Relaxed structures from a DFT study of gaseous ZnEt(NHMe); name: ethyl(methylamido)zinc

They can include metastable forms and fragments. An ion may have rearranged or come apart. Learned potentials proposed many of the starting structures.

The neutral form of ZnEt(NHMe) (3 C, 9 H, 1 N and 1 Zn atoms, singlet), relaxed in ωB97X-D3(BJ):
14
pbc="F F F"
Zn 0.031 0.412 -0.443
C -1.773 -1.915 -0.437
C -1.697 -0.414 -0.758
H -2.776 -2.33 -0.641
H -1.054 -2.499 -1.035
H -1.55 -2.121 0.623
H -1.966 -0.241 -1.816
H -2.455 0.136 -0.173
C 2.219 1.525 1.149
N 1.644 1.182 -0.14
H 3.163 0.984 1.358
H 1.522 1.262 1.963
H 2.431 2.607 1.253
H 2.262 1.411 -0.903

The cation of ZnEt(NHMe) (3 C, 9 H, 1 N and 1 Zn atoms, charge +1, doublet), relaxed in ωB97X-D3(BJ):
14
pbc="F F F"
Zn -0.031 0.361 -0.448
C -1.812 -1.957 -0.449
C -1.746 -0.459 -0.776
H -2.819 -2.345 -0.666
H -1.101 -2.547 -1.049
H -1.608 -2.162 0.614
H -1.98 -0.269 -1.836
H -2.482 0.113 -0.187
C 2.245 1.575 1.189
N 1.716 1.202 -0.086
H 3.214 1.059 1.349
H 1.552 1.344 2.007
H 2.489 2.657 1.184
H 2.362 1.427 -0.846

The anion of ZnEt(NHMe) (3 C, 9 H, 1 N and 1 Zn atoms, charge -1, doublet), relaxed in ωB97X-D3(BJ):
14
pbc="F F F"
Zn 0.607 0.026 -1.505
C -1.485 -1.471 0.013
C -1.335 -0.412 -1.089
H -2.539 -1.709 0.268
H -1.008 -2.425 -0.277
H -0.995 -1.153 0.951
H -1.858 -0.743 -2.004
H -1.832 0.528 -0.773
C 1.534 1.278 1.027
N 1.826 0.919 -0.342
H 2.041 0.646 1.794
H 0.45 1.173 1.215
H 1.786 2.334 1.281
H 2.808 1.009 -0.559
